Tetragonal BaAuIn3 from first principles

The starting structure is a guess, made by putting other elements into another crystal's structure, and relaxing or resizing it with learned potentials.

Our DFT code relaxed the cell in r2SCAN, with our DFT code's soft PAW datasets, plane waves to 500 eV, Gaussian smearing of 0.1 eV. A copy was also relaxed with the hybrid HSE06 (our DFT code).

Computing times, on virtual CPUs of a shared AMD EPYC server
Method | k-points | One run
r2SCAN (our DFT code) | 8×8×8 | 63 s on 1 CPU
r2SCAN-L (VASP) | 8×8×8 | not given
r2SCAN+rVV10 (our DFT code) | 8×8×8 | 35 s on 1 CPU
HSE06 (our DFT code) | 7×7×7 | 68 s on 6 CPUs
HISS (our DFT code) | 7×7×7 | 74 s on 6 CPUs
One run is the wall time to compute the 5-atom cell from scratch, at fixed geometry with those k-points, plus any analysis of its bands, orbitals and charges, which differs between methods.

The plasma energy is the unscreened one, from the bands' slopes on the Fermi surface, which was sampled on a fine grid of its own, and not on the k-mesh. It is not the plasmon's energy, which is shifted by transitions between bands. Among metals that have been measured, Drude fits to optical data mostly come within 10% of such values for simple and noble metals. They are up to about 40% lower for transition metals and their compounds, and lower still for strongly correlated ones. The mean over directions is a root mean square. Spin-orbit coupling can matter with Au: in tests on metals with 5d elements, it lowered the plasma energy by 5% typically and 17% at most. The resistivity is only the part that phonons cause in a perfect, ordered crystal, by the Boltzmann equation with harmonic phonons and no thermal expansion. In tests, half of 74 compounds measured 1.1 to 2 times r2SCAN's value, or 1.2 to 2.1 times PBEsol's, in part from their defects. A quarter measured more, carbides often several times as much, and a few about a third less than was computed. Spin-orbit coupling is left out, and can matter with Au: in tests with Ta, W, Re, Ir and Pt, leaving it out put the resistivity 4 to 36% low. The mean over directions is the inverse of the mean conductivity, and is near a polycrystal's value. HSE06 tends to make a metal's bands too wide and its moments too large, so a GGA is often nearer to measurement.

The crystal is tetragonal (I4mm). Its primitive cell in JSON:
{"lattice_angstrom": [[0.0, -4.8132, 0.0], [-4.8132, 0.0, 0.0], [2.4066, -2.4066, -6.0227]], "species": ["In", "In", "In", "Ba", "Au"], "fractional": [[0.6058, 0.3942, 0.7884], [0.7553, 0.7447, 0.4893], [0.2553, 0.2447, 0.4893], [0.9979, 0.0021, 0.0043], [0.3779, 0.6221, 0.2442]]}

At 0 K, r2SCAN finds no imaginary vibration in a supercell of 135 atoms.

Property | r2SCAN | HSE06
Formation energy (eV/atom) | −0.614 | −0.552
Volume per atom (Å³) | 27.90 | 27.98
Resistivity from phonons at 300 K (mean over directions), in μΩ cm | 17.6 | n/a
Drude plasma energy (mean over directions), in eV | 5.23 | n/a

It has no band gap in r2SCAN. It has none in HSE06 or HISS either.